Relaxed structures from a DFT study of F on C's site at the Si core of the basal 30° Shockley partial in SiC (P63mc)

They can include metastable forms and reference structures, such as a clean host or a free molecule. Learned potentials proposed many of the starting structures, and made any amorphous part.

The defect in the dipole's cell (C447FSi448, charge -1), relaxed in r2SCAN:
896
Lattice="19.1785 -20.1684 -0.681 18.2296 20.1684 0.7312 0 0 12.3107" pbc="T T T"
Si 11.869 0.264 0.048
Si 17.148 0.31 0.035
Si 20.826 -2.197 0.133
C 15.396 -0.331 0.09
Si 27.646 0.618 0.085
C 17.263 -17.957 0.194
Si 20.83 -17.333 0.194
C 20.885 -15.442 0.25
C 20.901 -5.352 0.239
Si 19.11 -4.728 0.229
C 19.057 -2.833 0.16
C 24.46 -2.788 0.174
Si 15.494 -2.22 0.196
Si 26.254 -2.097 0.18
C 15.548 -15.436 0.298
Si 19.11 -14.811 0.264
C 19.141 -12.914 0.296
C 24.502 -12.926 0.311
Si 15.582 -12.292 0.336
Si 20.925 -12.29 0.293
C 15.594 -10.405 0.333
C 20.934 -10.398 0.302
Si 17.37 -9.774 0.306
Si 22.716 -9.76 0.319
C 17.364 -7.88 0.286
C 22.709 -7.859 0.31
Si 15.585 -7.262 0.303
Si 20.922 -7.242 0.281
C 15.565 -5.376 0.275
C 26.296 -5.281 0.336
Si 13.784 -4.757 0.316
Si 24.488 -4.681 0.266
C 13.744 -2.864 0.279
Si 10.251 -2.319 0.339
C 13.804 -12.905 0.38
C 10.258 -10.388 0.438
C 26.29 -10.402 0.376
Si 12.038 -9.776 0.386
Si 28.072 -9.764 0.44
C 12.035 -7.892 0.363
Si 10.255 -7.286 0.424
Si 26.292 -7.196 0.376
C 10.251 -5.413 0.425
C 28.07 -7.852 0.46
Si 8.48 -4.785 0.498
Si 29.886 -4.659 0.499
C 8.487 -2.906 0.536
C 29.928 -2.733 0.537
C 31.664 -5.338 0.575
Si 4.997 -2.221 0.648
Si 8.666 0.247 0.591
C 3.22 -2.844 0.661
Si 31.731 -2.156 0.658
C 5.072 -0.327 0.746
C 31.782 -0.263 0.807
Si 3.321 0.312 0.773
Si 35.405 0.32 0.83
Si 29.967 0.437 0.944
C 3.423 2.203 0.871
Si 7.049 2.787 0.935
C 8.847 2.114 0.987
Si 33.727 2.841 0.97
C 7.089 4.685 0.993
Si 5.302 5.339 0.962
Si 7.112 7.863 1.035
C 30.193 2.314 1.105
Si 10.698 5.296 1.119
Si 32.01 5.369 1.091
C 10.69 7.21 1.118
Si 28.471 3.024 1.212
C 28.486 4.87 1.205
C 26.704 7.311 1.248
Si 12.473 7.853 1.201
Si 28.488 7.906 1.189
C 12.465 9.752 1.208
Si 24.927 10.4 1.235
C 24.93 12.282 1.228
Si 12.467 12.932 1.233
C 12.497 4.682 1.257
C 23.179 4.758 1.337
Si 16.079 5.348 1.329
Si 26.704 5.435 1.264
C 16.053 7.244 1.282
C 21.383 7.267 1.315
Si 17.829 7.875 1.305
Si 23.153 7.9 1.293
C 17.819 9.765 1.291
C 23.149 9.78 1.272
Si 14.248 10.392 1.255
Si 19.598 10.399 1.294
C 14.251 12.294 1.272
C 19.604 12.293 1.299
Si 17.828 12.915 1.303
Si 23.159 12.909 1.272
C 17.853 14.804 1.332
C 23.175 14.792 1.301
Si 16.08 15.439 1.326
Si 21.41 15.431 1.334
C 14.341 2.188 1.424
C 19.707 2.216 1.435
C 24.992 2.264 1.35
Si 12.525 2.785 1.354
Si 17.92 2.836 1.431
Si 23.224 2.868 1.39
C 17.866 4.725 1.362
Si 21.404 5.374 1.351
C 16.13 17.334 1.386
Si 17.917 17.964 1.408
C 23.347 -0.292 1.537
Si 19.811 0.32 1.539
Si 25.089 0.362 1.465
C 17.994 19.859 1.49
C 18.061 -0.322 1.578
Si 14.454 0.297 1.603
C 19.927 -17.959 1.718
Si 18.159 -17.33 1.74
C 16.396 -2.847 1.734
C 21.739 -2.82 1.692
Si 18.155 -2.21 1.687
Si 23.517 -2.174 1.681
C 12.663 -0.353 1.696
C 18.212 -15.44 1.799
Si 16.441 -14.808 1.836
Si 21.79 -14.815 1.798
C 21.819 -12.916 1.829
Si 18.25 -12.292 1.84
Si 23.606 -12.292 1.848
C 18.261 -10.403 1.843
Si 20.04 -9.768 1.838
C 20.033 -7.872 1.822
Si 18.251 -7.253 1.817
C 18.228 -5.365 1.781
C 23.589 -5.33 1.807
Si 16.445 -4.74 1.795
Si 21.79 -4.714 1.77
C 27.209 -2.703 1.805
Si 12.83 -2.235 1.81
C 16.47 -12.914 1.866
Si 12.926 -12.273 1.932
C 12.931 -10.395 1.918
C 23.612 -10.395 1.864
Si 14.705 -9.772 1.875
Si 25.396 -9.754 1.904
C 14.697 -7.881 1.852
C 25.392 -7.842 1.905
Si 12.915 -7.268 1.89
Si 23.602 -7.224 1.851
C 12.896 -5.38 1.872
Si 11.115 -4.759 1.948
Si 27.195 -4.633 1.886
Si 9.366 -9.773 1.986
C 9.364 -7.897 1.969
Si 7.59 -7.276 2.027
Si 28.968 -7.209 2.011
C 7.599 -5.4 2.048
C 28.979 -5.299 2.016
C 11.068 -2.832 1.953
Si 5.839 -4.75 2.105
Si 32.575 -4.708 2.135
Si 7.665 -2.259 2.117
Si 29.041 -2.113 2.109
C 5.877 -2.856 2.161
C 32.622 -2.809 2.197
Si 2.345 -2.208 2.21
Si 34.419 -2.195 2.247
C 7.826 -0.367 2.195
C 2.416 -0.313 2.289
C 34.49 -0.3 2.348
Si 0.66 0.319 2.309
Si 6.024 0.287 2.275
Si 32.711 0.341 2.378
Si 27.599 0.582 2.44
C 6.124 2.175 2.442
Si 4.341 2.82 2.427
C 29.231 -0.268 2.533
C 32.836 2.228 2.51
C 4.393 4.713 2.486
Si 9.78 2.726 2.618
Si 31.089 2.887 2.614
C 9.791 4.644 2.622
Si 8 5.31 2.556
C 8.008 7.222 2.579
Si 9.793 7.851 2.646
C 31.127 4.773 2.652
Si 29.372 5.439 2.729
C 29.378 7.313 2.726
C 9.788 9.755 2.669
Si 11.569 10.396 2.735
C 27.608 2.407 2.77
C 25.821 4.808 2.822
Si 13.396 5.328 2.798
C 13.376 7.229 2.756
C 24.04 7.289 2.831
Si 15.155 7.866 2.808
Si 25.816 7.909 2.792
C 15.144 9.759 2.801
C 20.486 9.772 2.832
C 25.815 9.783 2.769
Si 16.925 10.395 2.826
Si 22.263 10.404 2.815
C 11.569 12.304 2.757
C 16.931 12.292 2.837
C 22.268 12.292 2.814
Si 15.15 12.919 2.82
Si 20.496 12.915 2.838
C 15.174 14.811 2.847
C 11.607 2.134 2.896
C 22.352 2.232 2.946
Si 25.844 2.934 2.859
C 15.191 4.712 2.868
C 20.526 4.737 2.902
Si 18.746 5.36 2.894
Si 24.051 5.403 2.86
C 18.721 7.255 2.852
Si 20.494 7.885 2.85
C 20.517 14.802 2.866
Si 18.749 15.436 2.88
C 18.795 17.33 2.936
C 26.024 -0.242 3.035
C 17.038 2.205 2.98
Si 15.241 2.822 2.952
Si 20.577 2.847 2.962
C 15.404 -0.336 3.134
C 20.698 -0.311 3.098
Si 17.152 0.309 3.091
Si 22.448 0.336 3.054
C 19.054 -2.834 3.24
Si 20.821 -2.198 3.212
C 17.265 -17.957 3.271
Si 20.832 -17.334 3.269
C 20.886 -15.443 3.327
Si 19.11 -14.811 3.342
C 15.565 -5.377 3.349
C 20.9 -5.353 3.317
Si 19.109 -4.729 3.308
Si 24.483 -4.684 3.345
C 13.744 -2.868 3.336
C 24.448 -2.785 3.257
Si 15.494 -2.224 3.261
Si 26.235 -2.107 3.277
Si 11.793 0.254 3.297
C 15.551 -15.434 3.378
C 19.14 -12.915 3.374
C 24.499 -12.923 3.389
Si 15.585 -12.289 3.415
Si 20.924 -12.29 3.37
C 15.595 -10.404 3.408
C 20.933 -10.398 3.379
Si 17.371 -9.773 3.383
Si 22.715 -9.761 3.396
C 12.035 -7.892 3.441
C 17.365 -7.88 3.362
C 22.709 -7.861 3.387
Si 15.585 -7.262 3.381
Si 20.922 -7.243 3.358
C 26.286 -5.295 3.417
Si 13.785 -4.759 3.388
C 13.808 -12.898 3.464
C 10.257 -10.384 3.519
C 26.289 -10.402 3.453
Si 12.039 -9.776 3.464
Si 28.072 -9.764 3.515
C 28.069 -7.852 3.532
Si 10.254 -7.288 3.493
Si 26.288 -7.205 3.453
C 10.249 -5.416 3.496
Si 8.477 -4.791 3.587
Si 29.893 -4.688 3.594
C 8.475 -2.917 3.647
Si 10.23 -2.318 3.6
C 31.672 -5.347 3.652
C 3.221 -2.844 3.731
C 29.933 -2.796 3.65
Si 4.999 -2.221 3.717
Si 31.741 -2.178 3.75
C 5.081 -0.326 3.789
Si 3.326 0.312 3.829
Si 8.593 0.262 3.841
C 31.849 -0.287 3.927
Si 35.406 0.321 3.902
C 3.425 2.202 3.945
Si 30.088 0.363 4.035
Si 7.035 2.803 4.02
Si 33.732 2.844 4.05
Si 5.298 5.343 4.04
C 8.811 2.138 4.084
C 7.081 4.695 4.072
Si 7.111 7.862 4.112
C 10.218 -0.507 4.161
C 30.201 2.253 4.151
Si 10.7 5.296 4.193
Si 32.018 5.38 4.177
C 10.691 7.21 4.194
Si 28.471 2.946 4.277
C 12.503 4.686 4.328
C 28.487 4.822 4.278
Si 26.712 5.423 4.341
C 26.709 7.304 4.325
Si 12.473 7.852 4.277
Si 28.488 7.912 4.271
C 12.466 9.752 4.284
C 23.15 9.78 4.35
Si 14.249 10.391 4.332
Si 24.927 10.402 4.314
C 14.253 12.291 4.349
C 24.93 12.284 4.306
Si 12.472 12.928 4.31
Si 23.16 12.91 4.348
C 24.988 2.267 4.417
Si 12.538 2.795 4.426
C 17.863 4.724 4.441
C 23.178 4.758 4.413
Si 16.077 5.347 4.406
Si 21.404 5.374 4.429
C 16.052 7.244 4.359
C 21.383 7.267 4.392
Si 17.828 7.875 4.382
Si 23.154 7.899 4.371
C 17.818 9.765 4.368
Si 19.597 10.399 4.371
C 19.604 12.293 4.376
Si 17.827 12.916 4.381
C 17.853 14.805 4.408
C 23.175 14.793 4.373
Si 16.079 15.441 4.401
Si 21.411 15.432 4.408
Si 25.099 0.371 4.525
C 14.358 2.189 4.497
C 19.702 2.215 4.515
Si 17.916 2.834 4.511
Si 23.22 2.868 4.464
C 16.13 17.335 4.457
Si 17.918 17.964 4.483
C 23.35 -0.287 4.6
Si 19.796 0.319 4.619
C 17.994 19.859 4.564
C 18.04 -0.321 4.658
Si 14.539 0.296 4.665
C 19.931 -17.961 4.796
Si 18.161 -17.333 4.819
Si 21.788 -4.715 4.848
C 16.385 -2.844 4.813
C 21.734 -2.82 4.769
Si 18.146 -2.21 4.765
Si 23.507 -2.171 4.76
C 12.848 -0.368 4.753
C 18.214 -15.442 4.878
Si 16.442 -14.811 4.917
Si 21.787 -14.812 4.876
C 16.47 -12.915 4.946
C 21.817 -12.914 4.907
Si 18.25 -12.293 4.919
Si 23.605 -12.293 4.926
C 18.26 -10.403 4.922
C 23.611 -10.396 4.942
Si 20.039 -9.768 4.916
C 14.707 -7.895 4.93
C 20.032 -7.872 4.9
Si 18.249 -7.254 4.896
Si 23.601 -7.228 4.928
C 12.93 -5.42 4.949
C 18.225 -5.365 4.859
C 23.585 -5.334 4.885
Si 16.44 -4.739 4.874
C 27.197 -2.73 4.882
Si 12.876 -2.263 4.884
Si 12.925 -12.278 5.013
C 12.93 -10.398 4.998
Si 14.708 -9.78 4.953
Si 25.395 -9.758 4.982
C 9.366 -7.889 5.049
C 25.39 -7.848 4.983
Si 12.932 -7.288 4.968
Si 11.156 -4.839 5.022
Si 27.19 -4.654 4.964
C 11.169 -3.009 5.022
Si 9.366 -9.77 5.066
Si 7.589 -7.278 5.107
Si 28.965 -7.226 5.09
C 7.591 -5.404 5.128
C 28.974 -5.326 5.098
Si 5.829 -4.756 5.183
Si 32.584 -4.724 5.214
C 5.844 -2.869 5.241
Si 7.602 -2.252 5.199
Si 29.024 -2.143 5.189
C 32.641 -2.832 5.274
Si 2.354 -2.209 5.286
Si 34.433 -2.203 5.325
C 7.614 -0.358 5.295
C 2.436 -0.313 5.363
C 34.527 -0.309 5.43
Si 0.67 0.317 5.384
Si 5.927 0.303 5.366
C 29.16 -0.267 5.532
Si 32.77 0.326 5.462
C 6.099 2.188 5.522
Si 4.33 2.831 5.507
C 32.846 2.217 5.587
C 4.387 4.72 5.564
Si 8.002 5.31 5.633
Si 9.799 2.739 5.685
Si 31.091 2.857 5.679
C 9.796 4.652 5.699
C 31.125 4.749 5.722
C 8.008 7.221 5.657
Si 9.793 7.848 5.723
C 9.788 9.752 5.745
C 27.588 2.381 5.811
Si 29.371 5.422 5.796
C 13.374 7.226 5.834
C 29.378 7.3 5.799
C 25.816 9.782 5.847
Si 11.57 10.391 5.812
C 11.571 12.297 5.833
C 10.244 -0.516 5.9
Si 25.835 2.93 5.924
C 15.19 4.711 5.949
C 25.82 4.803 5.897
Si 13.394 5.324 5.878
Si 24.052 5.402 5.937
C 18.722 7.255 5.929
C 24.042 7.287 5.908
Si 15.154 7.864 5.885
Si 20.495 7.884 5.928
Si 25.819 7.905 5.868
C 15.145 9.756 5.878
C 20.487 9.771 5.909
Si 16.926 10.393 5.903
Si 22.263 10.403 5.892
C 16.934 12.289 5.914
C 22.27 12.293 5.891
Si 15.154 12.914 5.898
Si 20.497 12.915 5.915
C 15.182 14.804 5.924
C 20.52 14.803 5.943
C 11.638 2.153 5.956
C 22.355 2.231 6.022
Si 15.237 2.821 6.033
Si 20.578 2.847 6.039
C 20.527 4.737 5.979
Si 18.747 5.36 5.971
Si 18.751 15.436 5.956
C 18.801 17.331 6.01
C 25.943 -0.283 6.056
Si 22.448 0.335 6.123
C 17.036 2.205 6.063
C 15.396 -0.331 6.245
C 20.699 -0.312 6.17
Si 11.869 0.264 6.203
Si 17.148 0.31 6.191
Si 27.591 0.556 6.166
Si 20.83 -17.334 6.35
C 19.052 -2.835 6.316
C 24.432 -2.8 6.335
Si 20.819 -2.199 6.289
Si 26.212 -2.135 6.342
C 17.267 -17.961 6.35
C 20.886 -15.443 6.405
Si 19.11 -14.812 6.421
Si 20.925 -12.29 6.448
C 17.364 -7.881 6.442
Si 20.921 -7.244 6.437
C 15.565 -5.377 6.431
C 20.899 -5.354 6.395
Si 19.109 -4.729 6.385
Si 24.476 -4.694 6.424
C 13.744 -2.864 6.434
Si 15.494 -2.22 6.351
C 15.549 -15.443 6.458
C 13.803 -12.918 6.544
C 19.141 -12.915 6.452
C 24.501 -12.928 6.467
Si 15.581 -12.297 6.495
C 15.592 -10.409 6.489
C 20.933 -10.399 6.458
C 26.287 -10.406 6.531
Si 12.037 -9.777 6.543
Si 17.369 -9.776 6.462
Si 22.715 -9.762 6.475
C 12.034 -7.894 6.519
C 22.709 -7.861 6.466
Si 15.584 -7.263 6.459
Si 26.287 -7.213 6.532
C 26.281 -5.306 6.495
Si 13.784 -4.758 6.471
Si 10.251 -2.319 6.494
C 10.258 -10.392 6.596
Si 28.071 -9.772 6.592
C 28.066 -7.866 6.609
Si 10.254 -7.287 6.58
C 10.251 -5.413 6.581
C 31.679 -5.363 6.728
Si 8.48 -4.785 6.654
Si 29.899 -4.714 6.664
C 8.487 -2.906 6.691
C 29.949 -2.825 6.701
Si 8.666 0.247 6.746
C 3.219 -2.844 6.816
Si 4.997 -2.222 6.803
Si 31.759 -2.205 6.818
C 5.071 -0.327 6.901
Si 3.321 0.312 6.928
C 31.886 -0.312 6.978
Si 35.423 0.317 6.983
C 3.423 2.202 7.026
Si 30.14 0.317 7.073
C 8.846 2.114 7.143
Si 7.048 2.787 7.091
Si 33.731 2.834 7.132
C 7.089 4.684 7.148
Si 5.301 5.338 7.117
C 30.197 2.218 7.215
Si 7.111 7.86 7.191
Si 28.476 2.957 7.335
C 28.491 4.821 7.346
Si 10.698 5.296 7.274
Si 32.008 5.35 7.261
C 10.69 7.21 7.273
Si 28.489 7.9 7.348
C 12.497 4.682 7.412
Si 26.712 5.416 7.417
C 16.053 7.243 7.436
C 26.709 7.297 7.402
Si 12.473 7.851 7.355
Si 23.155 7.896 7.449
C 12.466 9.749 7.361
C 17.82 9.763 7.445
C 23.15 9.777 7.428
Si 14.251 10.386 7.41
Si 19.598 10.398 7.449
Si 24.927 10.399 7.392
C 14.257 12.284 7.427
C 24.929 12.281 7.384
Si 12.475 12.916 7.388
Si 23.159 12.909 7.428
C 24.995 2.253 7.49
Si 12.525 2.784 7.51
Si 23.226 2.864 7.542
C 17.866 4.725 7.518
C 23.182 4.754 7.49
Si 16.079 5.348 7.484
Si 21.406 5.372 7.506
C 21.384 7.265 7.47
Si 17.829 7.874 7.46
C 19.606 12.291 7.453
Si 17.83 12.913 7.458
C 17.858 14.802 7.485
C 23.175 14.792 7.456
Si 16.086 15.434 7.478
Si 21.41 15.431 7.489
C 16.144 17.328 7.533
Si 25.063 0.348 7.595
C 14.341 2.188 7.58
C 19.707 2.215 7.593
Si 17.92 2.835 7.588
Si 17.926 17.962 7.559
C 18.006 19.857 7.641
C 18.06 -0.322 7.735
C 23.329 -0.297 7.681
Si 19.809 0.32 7.698
C 21.731 -2.823 7.849
Si 18.154 -2.211 7.844
Si 23.504 -2.179 7.842
Si 14.454 0.297 7.758
C 19.928 -17.961 7.875
Si 18.161 -17.334 7.898
C 18.228 -5.366 7.937
Si 21.786 -4.717 7.928
C 16.396 -2.847 7.89
C 27.208 -2.739 7.944
C 12.664 -0.353 7.852
C 18.214 -15.443 7.955
Si 16.442 -14.813 7.994
Si 21.79 -14.816 7.953
C 16.471 -12.918 8.022
C 21.819 -12.917 7.985
Si 18.25 -12.293 7.996
Si 23.606 -12.293 8.004
C 18.261 -10.404 7.999
C 23.611 -10.396 8.02
Si 14.702 -9.776 8.031
Si 20.04 -9.768 7.994
C 14.696 -7.884 8.008
C 20.033 -7.872 7.978
Si 12.915 -7.269 8.045
Si 18.25 -7.254 7.973
Si 23.601 -7.228 8.009
C 12.896 -5.381 8.027
C 23.585 -5.334 7.967
Si 16.445 -4.741 7.951
Si 27.193 -4.662 8.037
Si 12.83 -2.235 7.966
Si 12.922 -12.285 8.088
C 12.928 -10.403 8.074
Si 9.365 -9.777 8.142
Si 25.395 -9.758 8.062
C 9.363 -7.899 8.125
C 25.391 -7.846 8.065
Si 11.116 -4.759 8.103
C 11.068 -2.832 8.108
Si 7.59 -7.277 8.183
Si 28.965 -7.239 8.164
C 7.599 -5.4 8.203
C 28.974 -5.349 8.165
Si 29.063 -2.201 8.234
Si 5.839 -4.75 8.261
Si 32.593 -4.741 8.289
C 5.876 -2.856 8.317
C 32.665 -2.852 8.338
Si 7.665 -2.26 8.273
C 7.826 -0.368 8.35
Si 2.346 -2.209 8.366
Si 34.446 -2.209 8.398
C 2.417 -0.314 8.445
Si 6.023 0.287 8.43
C 34.534 -0.316 8.504
Si 0.662 0.317 8.467
Si 32.77 0.308 8.543
Si 27.642 0.526 8.521
C 29.274 -0.355 8.571
C 6.124 2.174 8.598
Si 4.341 2.819 8.583
C 4.393 4.712 8.641
C 32.841 2.198 8.667
Si 8 5.309 8.711
C 8.007 7.22 8.735
Si 9.78 2.726 8.773
Si 31.066 2.783 8.785
C 9.791 4.644 8.778
C 31.113 4.704 8.812
Si 9.792 7.848 8.802
C 9.787 9.751 8.824
C 27.624 2.352 8.891
Si 29.367 5.397 8.882
C 13.376 7.228 8.911
C 29.377 7.284 8.879
Si 25.82 7.899 8.946
C 25.816 9.776 8.924
Si 11.571 10.387 8.89
C 11.573 12.289 8.912
Si 25.861 2.907 9.002
C 15.191 4.712 9.024
C 25.829 4.787 8.972
Si 13.396 5.327 8.953
Si 18.748 5.359 9.05
Si 24.059 5.393 9.014
C 18.722 7.254 9.007
C 24.044 7.281 8.986
Si 15.156 7.862 8.963
Si 20.495 7.883 9.006
C 15.147 9.753 8.956
C 20.486 9.77 8.987
Si 16.928 10.391 8.981
Si 22.263 10.402 8.97
C 16.938 12.286 8.992
C 22.269 12.291 8.969
Si 15.159 12.907 8.976
Si 20.497 12.914 8.994
C 15.19 14.796 9.001
C 20.518 14.801 9.022
Si 18.75 15.435 9.036
C 26.019 -0.252 9.109
C 11.607 2.134 9.052
C 17.038 2.205 9.136
C 22.361 2.231 9.101
Si 15.241 2.822 9.108
Si 20.583 2.846 9.118
C 20.528 4.735 9.057
C 18.796 17.328 9.092
Si 17.152 0.309 9.249
Si 22.457 0.335 9.213
C 15.405 -0.335 9.29
C 20.704 -0.311 9.255
C 17.265 -17.962 9.428
Si 20.832 -17.335 9.426
C 19.054 -2.834 9.397
C 24.453 -2.787 9.41
Si 15.495 -2.224 9.417
Si 20.822 -2.198 9.371
Si 26.247 -2.105 9.411
C 15.549 -15.442 9.532
C 20.887 -15.443 9.483
Si 19.11 -14.812 9.498
C 19.141 -12.915 9.529
C 24.499 -12.924 9.544
Si 20.925 -12.29 9.526
C 20.933 -10.399 9.535
Si 17.369 -9.775 9.539
C 17.364 -7.881 9.518
C 22.709 -7.861 9.545
Si 15.585 -7.264 9.536
Si 20.922 -7.243 9.515
C 15.565 -5.377 9.505
C 20.9 -5.353 9.475
Si 13.786 -4.76 9.544
Si 19.109 -4.729 9.464
Si 24.486 -4.684 9.502
C 13.745 -2.868 9.491
Si 11.793 0.254 9.452
C 13.805 -12.914 9.614
Si 15.582 -12.296 9.568
C 15.592 -10.408 9.563
C 26.289 -10.404 9.61
Si 12.037 -9.778 9.618
Si 22.715 -9.762 9.553
C 12.034 -7.894 9.596
Si 10.254 -7.288 9.648
Si 26.291 -7.204 9.614
C 26.291 -5.291 9.577
C 10.257 -10.391 9.672
Si 28.072 -9.768 9.673
C 28.07 -7.859 9.693
C 10.249 -5.416 9.651
Si 8.477 -4.791 9.742
Si 29.914 -4.75 9.724
C 29.999 -2.909 9.721
C 31.694 -5.381 9.806
C 8.475 -2.917 9.802
Si 10.23 -2.318 9.755
C 3.22 -2.844 9.888
Si 4.999 -2.222 9.873
Si 31.789 -2.232 9.876
C 5.081 -0.327 9.945
C 31.904 -0.348 10.05
Si 3.325 0.311 9.987
Si 8.593 0.262 9.996
Si 35.412 0.315 10.067
C 3.426 2.201 10.101
Si 30.079 0.07 10.215
C 8.811 2.138 10.239
Si 7.035 2.802 10.176
Si 33.728 2.834 10.207
C 7.081 4.694 10.228
Si 5.298 5.343 10.196
C 10.218 -0.507 10.316
Si 10.7 5.296 10.349
Si 32.009 5.355 10.328
C 10.691 7.209 10.35
Si 7.111 7.861 10.268
C 30.174 2.098 10.351
Si 28.472 2.882 10.441
C 28.489 4.78 10.43
Si 12.474 7.85 10.434
Si 28.488 7.901 10.422
C 12.467 9.749 10.441
C 12.503 4.686 10.484
Si 26.715 5.403 10.496
C 16.052 7.243 10.515
C 21.384 7.265 10.547
C 26.711 7.29 10.479
Si 17.829 7.874 10.538
Si 23.155 7.897 10.525
C 17.819 9.763 10.524
C 23.15 9.778 10.504
Si 14.253 10.383 10.488
Si 19.598 10.398 10.527
Si 24.927 10.4 10.468
C 14.262 12.278 10.505
C 19.606 12.291 10.532
C 24.93 12.283 10.46
Si 12.483 12.907 10.466
Si 17.83 12.913 10.537
Si 23.16 12.909 10.503
C 23.175 14.793 10.529
C 25.013 2.263 10.573
Si 12.538 2.795 10.581
Si 23.237 2.862 10.619
C 17.865 4.724 10.596
C 23.184 4.754 10.568
Si 16.077 5.346 10.562
Si 21.408 5.371 10.583
C 17.856 14.802 10.565
Si 16.083 15.434 10.559
Si 21.41 15.431 10.565
C 16.136 17.328 10.619
Si 17.921 17.962 10.642
F 27.956 0.254 10.735
Si 25.144 0.366 10.674
C 14.358 2.19 10.652
C 19.706 2.215 10.671
Si 17.919 2.834 10.666
C 17.999 19.857 10.726
C 18.044 -0.32 10.815
C 23.379 -0.285 10.754
Si 14.538 0.296 10.82
Si 19.803 0.319 10.776
C 21.743 -2.817 10.925
Si 18.148 -2.209 10.922
Si 23.523 -2.169 10.916
C 12.848 -0.368 10.908
C 19.93 -17.961 10.952
Si 18.16 -17.333 10.975
C 18.213 -15.442 11.032
Si 21.787 -14.812 11.032
C 18.225 -5.364 11.015
C 23.59 -5.331 11.042
Si 16.44 -4.739 11.029
Si 21.792 -4.712 11.004
C 16.386 -2.843 10.969
C 27.253 -2.672 11.013
Si 12.876 -2.263 11.039
Si 16.441 -14.811 11.069
C 16.47 -12.915 11.099
C 21.818 -12.914 11.063
Si 18.25 -12.292 11.073
Si 23.606 -12.292 11.082
C 12.929 -10.399 11.15
C 18.26 -10.403 11.077
C 23.612 -10.395 11.098
Si 14.708 -9.78 11.108
Si 20.039 -9.768 11.071
Si 25.396 -9.755 11.139
C 14.707 -7.895 11.085
C 20.032 -7.872 11.056
C 25.393 -7.843 11.142
Si 12.932 -7.288 11.122
Si 18.248 -7.253 11.051
Si 23.603 -7.225 11.085
C 12.93 -5.42 11.104
Si 27.215 -4.622 11.112
Si 12.923 -12.28 11.161
Si 9.367 -9.772 11.218
C 9.366 -7.89 11.203
Si 28.968 -7.222 11.249
C 28.984 -5.321 11.249
Si 11.156 -4.839 11.177
C 11.169 -3.009 11.178
Si 29.176 -2.094 11.181
Si 7.589 -7.278 11.261
C 7.591 -5.405 11.283
Si 5.829 -4.756 11.339
Si 32.584 -4.729 11.374
C 5.844 -2.869 11.396
C 32.638 -2.839 11.44
Si 7.602 -2.252 11.354
Si 2.352 -2.209 11.444
Si 34.427 -2.204 11.484
C 7.614 -0.358 11.45
C 2.435 -0.313 11.522
Si 0.668 0.316 11.545
Si 5.927 0.303 11.522
C 34.51 -0.309 11.593
Si 32.74 0.321 11.614
C 6.099 2.188 11.678
C 32.838 2.214 11.74
Si 4.331 2.831 11.663
C 4.387 4.72 11.719
Si 9.799 2.739 11.841
Si 31.071 2.832 11.839
Si 8.002 5.31 11.788
C 8.008 7.221 11.813
C 9.796 4.652 11.855
C 31.119 4.737 11.87
Si 29.368 5.415 11.945
C 29.377 7.296 11.95
Si 9.793 7.849 11.88
C 9.788 9.753 11.903
C 27.589 2.433 12.03
Si 13.394 5.324 12.034
C 13.375 7.226 11.991
Si 15.155 7.863 12.042
Si 25.818 7.905 12.021
C 15.145 9.755 12.036
C 25.816 9.781 11.999
Si 11.571 10.391 11.97
Si 22.263 10.403 12.047
C 11.572 12.296 11.991
C 22.27 12.293 12.046
C 10.244 -0.516 12.055
C 11.638 2.153 12.111
Si 25.839 2.937 12.096
C 15.19 4.711 12.104
C 20.529 4.736 12.134
C 25.814 4.811 12.057
Si 18.748 5.359 12.127
Si 24.05 5.405 12.092
C 18.722 7.254 12.085
C 24.039 7.29 12.064
Si 20.495 7.884 12.083
C 20.487 9.771 12.065
Si 16.927 10.392 12.059
C 16.934 12.288 12.071
Si 15.155 12.912 12.054
Si 20.497 12.915 12.071
C 15.183 14.802 12.082
C 20.519 14.802 12.1
Si 18.75 15.436 12.114
C 17.036 2.205 12.217
C 22.364 2.232 12.177
Si 15.237 2.821 12.188
Si 20.584 2.846 12.194
C 18.798 17.33 12.171
C 20.713 -0.31 12.326
C 25.976 -0.256 12.254
Si 22.47 0.336 12.28
